Relaxed structures from a DFT study of N on O's site in amorphous InGaZnO4 of low density (5.24 g/cm³)

They can include metastable forms and reference structures, such as a clean host or a free molecule. Learned potentials proposed many of the starting structures, and made any amorphous part.

A periodic cell (Ga24In24NO95Zn24, charge +1), relaxed in r2SCAN:
168
Lattice="13.3354 0 0 0 13.3354 0 0 0 13.3354" pbc="T T T"
Ga 11.094 1.223 0.127
O 13.204 5.084 0.126
O 6.23 8.927 0.157
In 12.839 9.807 0.278
O 9.339 1.812 0.372
O 6.711 0.5 0.52
O 4.607 3.323 0.534
In 1.102 6.665 0.466
Ga 8.978 3.602 0.577
Ga 5.595 4.899 0.637
Zn 7.406 7.348 0.554
O 4.468 11.259 0.553
O 3.111 6.931 0.657
Zn 5.035 13.009 0.819
Zn 0.168 3.417 0.927
O 10.873 9.93 0.887
Zn 6.075 2.233 1.136
O 7.199 3.914 1.061
Ga 2.053 0.891 1.335
O 0.122 8.219 1.496
O 8.796 12.318 1.504
O 1.796 2.686 1.555
O 11.522 0.213 1.652
In 5.663 10.033 1.785
O 3.739 0.527 1.947
In 10.716 11.631 2.002
In 3.41 3.765 2.242
O 9.579 4.293 2.198
O 12.206 2.881 2.292
O 4.918 5.308 2.34
O 7.76 6.729 2.351
O 12.954 10.805 2.411
O 4.077 8.895 2.496
O 0.804 0.32 2.631
In 7.549 0.058 2.698
O 1.996 5.385 2.732
Zn 7.757 4.846 2.83
In 3.629 6.87 2.771
Ga 12.51 1.186 2.851
O 6.253 1.617 3.034
O 2.515 11.457 3.038
O 5.96 11.929 2.96
Ga 13.226 9.044 3.133
Ga 11.093 4.107 3.165
O 6.956 9.336 3.327
Ga 0.786 11.929 3.289
O 12.345 5.472 3.398
Ga 3.019 9.784 3.682
In 4.12 12.694 3.777
Ga 7.627 7.71 3.885
Ga 0.724 4.993 3.983
O 10.474 11.385 4.04
O 1.461 8.94 4.088
O 4.062 3.174 4.203
O 11.973 8.591 4.334
O 7.015 4.082 4.445
Ga 5.846 2.686 4.46
O 12.074 1.06 4.605
O 8.27 0.24 4.748
O 0.882 3.335 4.828
Zn 12.042 6.747 4.834
O 4.204 10.589 4.841
In 6.566 10.732 4.788
O 10.832 3.558 4.866
O 3.51 7.261 4.86
O 9.097 8.152 4.939
Zn 10.421 9.609 4.871
O 3.036 0.442 5.139
O 0.372 11.936 5.112
O 6.609 6.779 5.183
Ga 9.594 12.387 5.295
In 2.614 2.411 5.435
Zn 12.462 2.757 5.526
O 0.585 6.08 5.501
Zn 1.782 7.689 5.632
Ga 12.549 13.169 5.835
Ga 7.133 5.138 5.947
O 8.367 11.131 5.851
O 5.686 12.366 5.855
O 6.003 1.837 6.114
Zn 1.881 12.668 6.147
Ga 7.001 0.261 6.193
O 8.927 5.434 6.204
In 5.008 7.734 6.217
Ga 9.466 7.141 6.462
O 6.278 9.499 6.53
Zn 10.25 4.102 6.578
O 11.291 6.854 6.64
O 10.916 12.768 6.566
O 0.558 0.762 6.848
In 4.486 10.792 6.941
O 10.461 9.69 6.977
Zn 0.096 5.098 7.102
O 0.922 8.342 7.222
O 12.182 3.634 7.299
O 3.702 8.893 7.444
In 8.247 9.798 7.43
O 6.851 4.232 7.542
O 2.599 2.752 7.552
In 12.171 8.534 7.582
O 2.569 11.69 7.598
O 5.278 6.376 7.78
Zn 11.161 11.337 7.828
O 7.764 0.097 7.854
O 8.455 7.789 7.868
Zn 1.447 10.132 8.008
In 5.678 2.38 8.17
O 9.702 3.359 8.331
Ga 1.154 1.546 8.383
N 3.723 3.364 8.413
O 12.849 10.47 8.351
O 1.31 5.332 8.54
Zn 3.696 5.373 8.573
Ga 8.119 4.123 8.926
In 6.89 6.902 8.951
O 4.852 11.033 8.999
O 5.164 0.513 9.094
Ga 11.58 3.036 9.058
In 1.408 7.362 9.147
In 8.866 1.279 9.173
O 7.998 10.72 9.277
In 3.455 12.636 9.342
O 12.663 7.611 9.404
O -0.001 2.311 9.521
In 4.157 8.812 9.547
In 6.522 12.308 9.546
O 10.834 1.416 9.647
O 7.287 2.593 9.573
O 2.27 0.93 9.682
O 3.326 6.838 9.747
O 2.012 9.374 9.736
O 10.817 11.755 9.693
Zn 0.646 4.272 10.019
O 8.14 5.623 9.961
Zn 3.028 2.739 10.138
O 6.159 8.406 10.112
O 12.027 4.443 10.196
Zn 12.532 10.741 10.277
Ga 9.209 11.523 10.437
Zn 11.655 0.047 10.683
O 8.245 13.159 10.688
O 0.007 12.443 10.82
Ga 12.32 7.738 11.18
O 1.8 3.444 11.341
O 3.103 12.009 11.316
Zn 9.146 6.247 11.549
O 6.05 11.33 11.454
In 7.124 9.491 11.615
O 11.837 9.5 11.643
Zn 0.656 1.948 11.732
Zn 1.903 9.206 11.681
O 3.885 9.146 11.768
O 11.058 6.69 11.889
O 0.698 7.67 11.955
Ga 1.391 12.29 12.006
O 8.818 10.778 12.054
Ga 4.383 10.918 12.105
In 11.614 4.653 12.196
O 8.55 7.961 12.332
O 10.621 13.17 12.347
O 9.558 4.506 12.457
Zn 9.98 9.273 12.669
O 12.327 2.448 12.769
O 1.175 10.639 12.805
O 5.966 6.301 12.94
Zn 4.562 7.679 12.926
In 8.522 13.159 12.882
O 1.415 0.529 12.964

A periodic cell (Ga24In24NO95Zn24, charge +1), relaxed in HSE06:
168
Lattice="13.3354 0 0 0 13.3354 0 0 0 13.3354" pbc="T T T"
Ga 11.097 1.24 0.146
O 13.212 5.094 0.135
O 6.225 8.928 0.176
In 12.825 9.849 0.274
O 9.348 1.853 0.376
In 1.085 6.696 0.412
O 6.691 0.528 0.498
O 4.498 11.259 0.543
O 4.6 3.331 0.56
Ga 8.98 3.638 0.587
Ga 5.577 4.907 0.649
Zn 7.394 7.339 0.563
O 3.071 6.945 0.688
Zn 5.028 13.018 0.816
O 10.865 9.973 0.857
Zn 0.149 3.468 1.025
Zn 6.094 2.26 1.137
O 7.199 3.947 1.055
Ga 2.063 0.888 1.386
O 0.095 8.227 1.439
O 8.773 12.372 1.479
O 1.801 2.688 1.556
O 11.507 0.205 1.658
In 5.656 10.03 1.794
O 3.745 0.513 1.976
In 10.664 11.644 1.979
O 9.575 4.313 2.209
O 12.183 2.862 2.324
In 3.411 3.768 2.263
O 4.894 5.324 2.341
O 7.757 6.74 2.368
O 12.963 10.795 2.391
O 4.088 8.886 2.511
O 0.788 0.307 2.635
In 7.53 0.059 2.708
Zn 7.751 4.857 2.845
O 2.015 5.352 2.8
In 3.605 6.869 2.79
Ga 12.492 1.163 2.863
O 6.3 1.651 3.028
O 2.511 11.441 3.029
O 5.952 11.935 2.971
Ga 13.23 9.034 3.088
Ga 11.067 4.085 3.193
O 6.952 9.353 3.332
Ga 0.783 11.91 3.279
O 12.341 5.42 3.445
Ga 3.021 9.775 3.683
In 4.104 12.668 3.78
Ga 7.623 7.726 3.892
Ga 0.729 4.975 4.03
O 1.463 8.909 4.04
O 10.444 11.375 4.004
O 4.069 3.151 4.199
O 11.965 8.577 4.266
Ga 5.859 2.683 4.468
O 6.997 4.101 4.462
O 12.081 1.049 4.614
O 8.269 0.224 4.742
Zn 12.05 6.76 4.829
O 4.182 10.606 4.848
In 6.567 10.737 4.791
O 0.884 3.32 4.871
O 10.761 3.494 4.863
O 3.518 7.285 4.869
O 9.094 8.154 4.942
Zn 10.437 9.599 4.854
O 3.039 0.435 5.127
O 0.377 11.92 5.096
O 6.609 6.787 5.182
Ga 9.601 12.378 5.279
In 2.629 2.398 5.43
Zn 12.43 2.762 5.527
O 0.578 6.087 5.515
Zn 1.772 7.694 5.621
O 8.367 11.138 5.841
Ga 12.565 13.152 5.828
O 5.703 12.343 5.879
Ga 7.116 5.15 5.967
O 5.997 1.814 6.107
Zn 1.893 12.647 6.135
Ga 7.01 0.25 6.194
In 5.021 7.728 6.222
O 8.904 5.458 6.252
Ga 9.47 7.16 6.47
O 6.288 9.496 6.51
O 10.931 12.739 6.538
Zn 10.196 4.084 6.569
O 11.292 6.895 6.63
O 0.574 0.722 6.831
In 4.5 10.775 6.945
O 10.476 9.696 6.964
Zn 0.06 5.121 7.128
O 0.924 8.36 7.217
O 12.113 3.688 7.268
In 8.253 9.815 7.411
O 2.649 2.738 7.535
O 6.847 4.182 7.524
O 3.748 8.879 7.455
In 12.178 8.549 7.591
O 2.585 11.672 7.59
O 5.353 6.361 7.76
Zn 11.154 11.34 7.842
O 7.75 0.148 7.865
O 8.471 7.826 7.876
Zn 1.439 10.139 8.026
In 5.689 2.35 8.165
Ga 1.168 1.535 8.344
O 9.669 3.346 8.339
N 3.739 3.331 8.392
O 12.843 10.47 8.372
O 1.297 5.337 8.542
Zn 3.753 5.351 8.558
Ga 8.09 4.12 8.923
Ga 11.564 3.043 9.032
In 6.92 6.94 8.957
O 4.856 11.035 8.99
O 5.162 0.506 9.124
In 1.428 7.352 9.125
In 8.853 1.297 9.191
O 8.005 10.787 9.213
In 3.462 12.618 9.332
O 13.332 2.365 9.376
O 12.682 7.608 9.381
O 2.266 0.896 9.636
O 10.821 1.426 9.639
O 7.27 2.597 9.592
In 4.168 8.804 9.55
In 6.516 12.308 9.554
O 3.352 6.832 9.695
O 2.035 9.352 9.724
O 10.804 11.764 9.705
O 8.133 5.627 9.943
Zn 0.642 4.222 9.987
Zn 3.049 2.67 10.118
O 6.172 8.423 10.113
O 12.023 4.408 10.216
Zn 12.513 10.765 10.293
Ga 9.189 11.528 10.431
Zn 11.637 0.065 10.69
O 8.236 13.166 10.707
O 13.322 12.454 10.867
Ga 12.342 7.734 11.153
O 1.825 3.414 11.309
O 3.103 11.998 11.305
O 6.052 11.303 11.439
Zn 9.16 6.239 11.538
In 7.118 9.47 11.648
O 11.863 9.481 11.646
Zn 1.903 9.208 11.665
O 3.886 9.143 11.768
Zn 0.753 2.003 11.95
O 11.079 6.689 11.859
O 0.732 7.632 11.886
O 8.821 10.707 12
Ga 1.4 12.288 12.006
Ga 4.388 10.912 12.099
In 11.632 4.663 12.196
O 8.543 7.931 12.351
O 10.594 13.213 12.355
O 9.59 4.523 12.477
Zn 9.99 9.245 12.649
O 12.35 2.451 12.821
O 1.166 10.633 12.788
In 8.511 13.26 12.88
O 1.471 0.497 13.01
O 5.934 6.306 12.955
Zn 4.536 7.682 12.953

A periodic cell (Ga24In24NO95Zn24, net moment 1 μB), relaxed in r2SCAN:
168
Lattice="13.3354 0 0 0 13.3354 0 0 0 13.3354" pbc="T T T"
Ga 11.083 1.226 0.137
O 13.213 5.077 0.118
O 6.199 8.934 0.152
In 12.884 9.657 0.246
O 9.325 1.806 0.401
O 6.716 0.498 0.54
O 4.633 3.305 0.519
O 4.442 11.306 0.523
Ga 8.998 3.603 0.603
Ga 5.602 4.894 0.621
In 1.097 6.635 0.578
O 3.115 6.941 0.626
Zn 7.372 7.367 0.569
Zn 5.019 13.043 0.85
Zn 0.148 3.375 0.87
O 10.917 9.899 0.867
O 7.209 3.924 1.067
Zn 6.104 2.243 1.171
Ga 2.019 0.883 1.309
O 1.788 2.683 1.499
O 8.815 12.307 1.503
O 11.534 0.197 1.642
O 0.122 8.177 1.616
In 5.596 10.047 1.761
O 3.698 0.533 1.961
In 10.751 11.602 1.986
O 12.125 2.87 2.214
In 3.4 3.748 2.199
O 9.574 4.309 2.225
O 4.905 5.289 2.322
O 7.713 6.734 2.361
O 12.928 10.77 2.431
O 4.016 8.907 2.476
O 0.785 0.327 2.629
O 1.982 5.409 2.641
In 7.534 0.037 2.688
In 3.645 6.871 2.742
Zn 7.761 4.852 2.847
Ga 12.492 1.21 2.854
O 5.917 11.935 2.94
O 2.48 11.435 3.028
O 6.25 1.614 3.067
Ga 11.113 4.139 3.165
Ga 13.2 9.04 3.213
O 6.87 9.337 3.313
Ga 0.753 11.926 3.274
O 12.359 5.528 3.356
Ga 2.98 9.77 3.698
In 4.07 12.679 3.787
Ga 0.712 4.94 3.887
Ga 7.572 7.731 3.883
O 10.431 11.353 4.024
O 4.016 3.12 4.164
O 1.442 8.933 4.162
O 0.772 3.182 4.449
O 6.96 4.093 4.44
Ga 5.803 2.691 4.486
O 12 8.528 4.455
O 12.007 1.03 4.593
O 8.216 0.211 4.742
O 3.517 7.25 4.836
O 4.186 10.585 4.83
In 6.511 10.731 4.783
O 10.92 3.636 4.883
Zn 12.135 6.651 4.938
O 9.037 8.238 4.906
Zn 10.445 9.595 4.876
O 0.291 11.891 5.072
O 2.946 0.374 5.152
O 6.591 6.797 5.212
In 2.473 2.347 5.286
Ga 9.514 12.333 5.277
Zn 12.473 2.714 5.519
O 0.702 5.876 5.517
Zn 1.768 7.591 5.619
O 8.304 11.084 5.85
O 5.636 12.403 5.83
Ga 12.433 13.095 5.808
Ga 7.244 5.162 5.901
O 9.038 5.478 5.87
Ga 6.954 0.285 6.197
O 6.045 1.928 6.197
Zn 1.749 12.643 6.186
In 4.965 7.718 6.25
Ga 9.437 7.174 6.372
O 6.215 9.503 6.537
Zn 10.532 4.422 6.585
O 10.81 12.693 6.554
O 11.235 6.784 6.663
In 4.434 10.793 6.93
O 0.335 0.491 6.986
O 10.425 9.605 6.995
Zn 0.763 4.61 7.073
O 1.915 2.916 7.167
O 0.899 8.277 7.203
O 12.39 3.585 7.288
In 8.196 9.743 7.426
O 3.628 8.905 7.453
O 7.006 4.542 7.619
In 12.153 8.444 7.611
O 2.547 11.666 7.587
O 7.771 0.055 7.825
O 8.396 7.716 7.799
Zn 11.131 11.27 7.81
O 5.125 6.541 7.945
Zn 1.425 10.104 7.988
Ga 1.044 1.642 8.235
In 5.793 2.438 8.289
O 9.925 3.633 8.281
O 12.811 10.398 8.337
O 1.584 5.316 8.675
Ga 8.322 4.201 8.925
In 6.882 6.807 8.949
Ga 11.657 3.101 9.027
Zn 3.793 5.471 9
O 4.836 11.05 8.984
O 5.225 0.523 9.097
In 8.927 1.173 9.131
In 1.455 7.373 9.107
N 4.312 3.637 9.166
O 8.01 10.698 9.268
In 3.45 12.693 9.284
O 2.355 1.055 9.39
O 12.72 7.561 9.443
O 7.518 2.627 9.482
In 4.185 8.839 9.545
In 6.526 12.282 9.533
O 10.849 1.472 9.582
O 13.331 2.256 9.593
O 1.975 9.398 9.734
O 10.804 11.799 9.659
O 8.186 5.648 10.033
Zn 0.729 4.273 10.087
O 3.284 6.976 10.055
O 6.197 8.396 10.091
Zn 3.07 2.694 10.229
O 12.13 4.484 10.204
Zn 12.525 10.765 10.255
Ga 9.219 11.505 10.432
Zn 11.662 0.092 10.635
O 8.248 13.143 10.672
O 0.007 12.465 10.784
Ga 12.304 7.763 11.191
O 3.089 12.083 11.273
O 1.788 3.364 11.411
O 6.054 11.34 11.442
Zn 0.567 1.899 11.643
Zn 9.148 6.271 11.608
In 7.109 9.485 11.615
O 11.774 9.525 11.584
Zn 1.919 9.195 11.67
O 3.894 9.212 11.756
O 11.057 6.703 11.91
Ga 1.368 12.279 11.998
O 8.805 10.791 12.058
Ga 4.366 10.985 12.072
In 11.624 4.663 12.183
O 0.566 7.854 12.197
O 10.612 13.211 12.304
O 8.541 7.983 12.375
O 9.578 4.511 12.488
O 12.293 2.447 12.742
Zn 9.977 9.291 12.668
O 1.166 10.642 12.797
O 1.37 0.518 12.947
O 5.956 6.305 12.929
Zn 4.535 7.676 12.854
In 8.528 13.145 12.88

A periodic cell (Ga24In24NO95Zn24, net moment 1 μB), relaxed in HSE06:
168
Lattice="13.3354 0 0 0 13.3354 0 0 0 13.3354" pbc="T T T"
Ga 11.078 1.247 0.149
O 13.2 5.087 0.142
O 6.209 8.94 0.193
In 12.847 9.8 0.283
O 9.323 1.852 0.377
O 6.68 0.541 0.508
O 4.607 3.334 0.541
In 1.092 6.66 0.485
O 4.481 11.298 0.525
Ga 8.987 3.642 0.603
Ga 5.573 4.915 0.638
Zn 7.373 7.354 0.587
O 3.088 6.96 0.669
O 10.875 9.968 0.85
Zn 5.002 13.056 0.823
Zn 0.139 3.388 0.9
O 7.199 3.959 1.054
Zn 6.099 2.28 1.156
Ga 2.008 0.894 1.305
O 1.786 2.687 1.516
O 0.087 8.201 1.487
O 8.75 12.37 1.474
O 11.489 0.203 1.655
In 5.6 10.048 1.79
O 3.676 0.506 1.95
In 10.653 11.641 1.965
O 12.111 2.856 2.228
In 3.388 3.763 2.222
O 9.563 4.314 2.231
O 4.884 5.309 2.333
O 7.721 6.746 2.387
O 12.94 10.752 2.398
O 4.049 8.894 2.511
O 0.756 0.303 2.589
In 7.488 0.054 2.699
O 1.999 5.391 2.701
In 3.617 6.87 2.78
Ga 12.478 1.194 2.855
Zn 7.744 4.859 2.854
O 6.253 1.649 3.046
O 2.462 11.403 3.013
O 5.894 11.947 2.966
Ga 13.215 9.002 3.133
Ga 11.094 4.12 3.175
O 6.883 9.354 3.334
Ga 0.742 11.912 3.253
O 12.345 5.49 3.389
Ga 2.982 9.755 3.704
In 4.022 12.659 3.758
Ga 0.708 4.934 3.913
Ga 7.582 7.741 3.905
O 10.407 11.354 3.988
O 1.459 8.841 4.066
O 4.006 3.115 4.168
O 6.956 4.093 4.449
O 11.998 8.515 4.355
Ga 5.796 2.691 4.488
O 0.767 3.179 4.473
O 12.031 1.02 4.596
O 8.207 0.212 4.729
O 4.15 10.612 4.842
In 6.503 10.744 4.791
O 10.856 3.588 4.877
Zn 12.136 6.668 4.935
O 3.546 7.258 4.872
O 9.056 8.216 4.923
Zn 10.469 9.584 4.851
O 0.304 11.887 5.05
O 2.931 0.379 5.118
O 6.623 6.781 5.226
In 2.473 2.348 5.293
Ga 9.524 12.345 5.253
Zn 12.452 2.722 5.508
O 0.693 5.879 5.529
Zn 1.776 7.579 5.621
O 8.307 11.11 5.82
Ga 12.455 13.085 5.805
Ga 7.221 5.133 5.936
O 5.663 12.363 5.891
O 9.009 5.473 6.055
Ga 6.957 0.282 6.199
O 5.985 1.878 6.165
Zn 1.769 12.631 6.178
In 5.014 7.701 6.269
Ga 9.459 7.187 6.411
O 6.245 9.496 6.516
O 10.825 12.684 6.522
Zn 10.433 4.275 6.607
O 11.259 6.862 6.651
In 4.46 10.773 6.941
O 0.345 0.443 7.004
O 10.46 9.649 6.962
Zn 0.712 4.604 7.092
O 1.87 2.899 7.153
O 0.928 8.309 7.199
O 12.323 3.568 7.294
In 8.231 9.793 7.386
O 3.717 8.877 7.478
O 6.992 4.288 7.551
In 12.179 8.481 7.607
O 2.575 11.655 7.579
O 7.766 0.164 7.835
O 8.457 7.801 7.838
Zn 11.138 11.297 7.823
O 5.325 6.465 7.899
Zn 1.425 10.122 8.008
Ga 1.038 1.619 8.235
In 5.824 2.418 8.269
O 9.85 3.514 8.331
O 12.819 10.416 8.347
O 1.532 5.328 8.675
Ga 8.251 4.177 8.933
Ga 11.639 3.057 9.048
Zn 3.925 5.482 8.966
In 6.957 6.952 9.005
O 4.834 11.057 8.993
O 5.224 0.517 9.104
N 4.324 3.613 9.131
In 1.473 7.368 9.108
In 8.908 1.243 9.167
O 8.011 10.795 9.18
In 3.46 12.692 9.277
O 2.358 1.039 9.376
O 12.732 7.598 9.416
In 6.52 12.299 9.542
O 10.842 1.431 9.605
O 13.328 2.242 9.582
O 7.467 2.634 9.597
In 4.187 8.889 9.569
O 2 9.395 9.73
O 10.805 11.755 9.689
O 3.35 6.989 9.944
O 8.196 5.667 9.983
Zn 0.713 4.272 10.074
O 6.203 8.467 10.132
Zn 3.074 2.687 10.215
O 12.102 4.44 10.221
Zn 12.528 10.751 10.267
Ga 9.191 11.513 10.417
Zn 11.633 0.052 10.666
O 8.245 13.153 10.695
O 13.329 12.452 10.823
Ga 12.363 7.741 11.177
O 3.1 12.078 11.269
O 1.787 3.367 11.389
O 6.06 11.336 11.443
Zn 0.573 1.911 11.648
Zn 9.17 6.265 11.588
O 11.86 9.493 11.64
Zn 1.913 9.189 11.668
In 7.109 9.49 11.687
O 3.894 9.215 11.775
O 11.085 6.707 11.875
O 0.702 7.684 12.003
O 8.825 10.707 11.992
Ga 1.385 12.28 11.992
Ga 4.376 10.985 12.075
In 11.636 4.675 12.189
O 10.581 13.226 12.339
O 8.54 7.946 12.394
O 9.599 4.535 12.5
Zn 10.002 9.249 12.643
O 12.301 2.445 12.763
O 1.168 10.637 12.787
O 1.392 0.516 12.939
O 5.931 6.32 12.949
Zn 4.519 7.692 12.903
In 8.501 13.264 12.872

A periodic cell (Ga24In24NO95Zn24, charge -1), relaxed in r2SCAN:
168
Lattice="13.3354 0 0 0 13.3354 0 0 0 13.3354" pbc="T T T"
O 13.25 5.117 0.065
O 6.256 8.92 0.131
Ga 11.138 1.282 0.188
In 12.955 9.66 0.226
O 9.364 1.864 0.4
Zn 7.449 7.33 0.52
O 4.446 11.244 0.476
O 6.702 0.544 0.6
In 1.108 6.659 0.643
O 4.55 3.378 0.702
Ga 8.954 3.632 0.709
O 3.129 6.984 0.652
Zn 5.023 12.978 0.715
Ga 5.582 4.915 0.758
Zn 0.145 3.469 0.941
O 11.005 9.959 0.87
Ga 2.071 1.043 1.218
O 7.161 3.87 1.215
Zn 5.936 2.217 1.283
O 1.819 2.816 1.512
O 8.836 12.364 1.486
O 11.574 0.308 1.733
O 0.162 8.23 1.652
In 5.703 10.074 1.738
O 3.766 0.629 1.774
In 10.817 11.701 1.903
O 12.243 2.912 2.338
O 7.888 6.715 2.29
In 3.355 3.853 2.434
O 9.552 4.199 2.382
O 4.904 5.394 2.429
O 4.072 8.99 2.414
O 13.195 10.919 2.392
O 0.907 0.402 2.56
In 7.492 0.008 2.674
O 1.915 5.532 2.658
In 3.616 6.971 2.773
Ga 12.614 1.239 2.95
O 5.9 11.921 2.946
Zn 7.738 4.884 2.951
O 6.029 1.481 3.212
Ga 0.013 9.223 3.198
O 7.095 9.383 3.218
Ga 11.147 4.117 3.255
O 12.327 5.56 3.306
Ga 0.986 12.056 3.323
O 2.796 11.686 3.394
Ga 3.179 9.919 3.712
Ga 7.788 7.763 3.783
In 4.295 13.229 3.757
O 10.551 11.43 3.925
Ga 0.701 5.098 3.995
O 1.61 9.086 4.098
O 4.048 3.284 4.346
O 12.084 8.772 4.393
Ga 5.806 2.76 4.574
O 6.955 4.17 4.559
O 8.175 0.186 4.698
O 12.246 1.145 4.716
Zn 12.038 6.906 4.688
O 1.074 3.512 4.812
O 9.311 8.062 4.837
In 6.564 10.649 4.776
O 3.493 7.098 4.872
Zn 10.465 9.703 4.9
O 11.12 3.666 4.997
O 6.688 6.926 5.025
O 4.494 9.935 4.977
O 0.485 12.123 5.096
Ga 9.546 12.359 5.142
O 3.217 0.741 5.257
O 0.485 6.239 5.443
Zn 1.797 7.737 5.572
O 8.457 10.965 5.634
Zn 12.813 2.769 5.755
O 5.612 12.314 5.752
In 2.73 2.727 5.95
Ga 12.451 13.1 5.874
In 5.06 7.917 6.01
O 6.062 1.801 6.142
Ga 6.983 5.318 6.067
Ga 6.941 0.199 6.179
Zn 1.887 13.052 6.155
O 8.848 5.439 6.319
Ga 9.543 7.101 6.419
O 10.715 12.773 6.446
Zn 10.161 3.986 6.561
O 11.387 6.837 6.636
O 6.42 9.577 6.697
O 1.071 1.616 6.775
In 4.471 10.785 6.94
Zn 12.944 5.364 7.05
O 10.587 9.825 6.978
O 0.926 8.486 7.128
O 5.689 6.387 7.404
O 3.781 8.838 7.435
In 8.412 9.91 7.432
O 12.089 3.615 7.46
O 6.822 4.133 7.531
O 2.565 11.741 7.471
In 12.181 8.567 7.648
O 12.98 12.928 7.648
N 3.729 3.446 7.843
O 7.721 13.264 7.83
O 8.692 7.885 7.863
Zn 11.41 11.562 7.875
Zn 1.393 10.257 8.043
In 5.585 2.404 8.148
Zn 4.078 5.331 8.198
O 9.562 3.248 8.269
O 1.069 5.371 8.292
Ga 0.554 0.957 8.449
O 12.843 10.342 8.576
In 7.076 7.025 8.842
In 1.565 7.319 8.826
Ga 8.033 4.086 8.925
O 5.159 0.484 9.039
O 4.791 11.024 9.006
Ga 11.401 2.955 9.143
In 8.686 1.237 9.157
Zn 2.685 2.865 9.346
O 8.027 10.695 9.327
In 3.411 12.69 9.259
O 2.142 0.933 9.385
O 3.506 6.721 9.357
O 12.815 7.512 9.399
In 4.221 8.774 9.502
In 6.48 12.245 9.542
O 7.163 2.582 9.614
O 12.949 1.87 9.712
O 2.083 9.259 9.668
O 10.802 11.895 9.724
Zn 0.45 4.434 9.81
O 8.165 5.627 9.913
O 10.468 1.571 10.005
O 6.209 8.357 10.103
O 11.913 4.373 10.22
Zn 12.447 10.834 10.402
Ga 9.215 11.566 10.469
Zn 11.64 0.211 10.696
O 8.159 13.14 10.743
O 1.701 3.449 10.838
O 13.316 12.502 10.85
Ga 12.368 7.737 11.139
O 3.091 12.041 11.249
O 6.033 11.283 11.434
Zn 0.623 2.011 11.539
Zn 9.168 6.247 11.525
Zn 1.901 9.198 11.597
In 7.17 9.49 11.597
O 11.78 9.469 11.611
O 3.895 9.104 11.713
O 11.087 6.667 11.804
Ga 4.341 10.897 12.025
Ga 1.391 12.345 11.993
O 8.843 10.778 12.073
In 11.593 4.644 12.233
O 0.581 7.878 12.229
O 8.592 7.97 12.32
O 10.671 13.19 12.445
O 9.542 4.607 12.632
Zn 10.028 9.303 12.674
O 1.208 10.666 12.74
O 12.341 2.511 12.797
O 1.44 0.644 12.858
In 8.562 13.266 12.9
O 5.978 6.273 13.004
Zn 4.598 7.696 12.957
